Ba2SrAu3In9 (Fmm2)

This crystal was modelled from BaAuIn3 (I4mm; itself a constructed crystal) by replacing 33.3% of the Ba by Sr in an ordered pattern.

Method
r2SCAN: meta-GGA DFT (our DFT code), gave the structure
PBEsol: plane-wave DFT (our DFT code), relaxed for itself
PET-OMAD-S: machine-learned potential, relaxed for itself

Computing times, on virtual CPUs of a shared Intel Xeon server
Method | k-points | One run
r2SCAN (our DFT code) | 5×5×5 | 3.6 min on 6 CPUs
r2SCAN (VASP) | 5×5×5 | not given
PBEsol (our DFT code) | 5×5×5 | 3.4 min on 6 CPUs
rMS-RPBEl (VASP) | 5×5×5 | not given
HSE06 (our DFT code) | 5×5×5 | 6 min on 12 CPUs
PET-OMAD-S | n/a | under 1 s on 1 CPU
One run is the wall time to compute the 15-atom cell from scratch, at fixed geometry with those k-points, plus any analysis of its bands, orbitals and charges, which differs between methods.

The density of states is a broadened average over interpolated bands, and can be 20% or more from the value at the Fermi level itself.

Structure
The crystal is orthorhombic (Fmm2). Its primitive cell in extended XYZ format, in Å:
15
Lattice="-4.7584 -4.7584 0 2.3792 2.3792 6.0687 -9.4961 4.7377 0" pbc="T T T"
In -7.15 2.392 1.278
In -2.379 -2.379 1.267
In -7.104 -2.413 1.278
In -9.523 2.38 3.105
In -4.732 -2.4 3.105
In -4.748 2.369 3.1
In -7.138 4.764 3.105
In -2.358 -0.027 3.105
In -7.127 -0.01 3.1
Sr -2.379 -2.379 5.981
Ba -2.369 2.369 6.031
Ba -7.127 2.369 6.031
Au 0 0 4.629
Au -4.734 -0.025 4.61
Au -4.762 4.762 4.61

Properties
Property | r2SCAN | PBEsol | PET-OMAD-S
Formation energy (eV/atom) | −0.593 | −0.505 | −0.494
Volume per atom (Å³) | 27.40 | 26.61 | 26.58
Bulk modulus (GPa) | n/a | n/a | 50
Density of states within 0.4 eV of E_F (states/eV per atom) | 0.39 | 0.41 | n/a

It has no band gap in r2SCAN. It has none in HSE06 either.

Stability
At 0 K, PET-OMAD-S finds no imaginary vibration in a supercell of 60 atoms.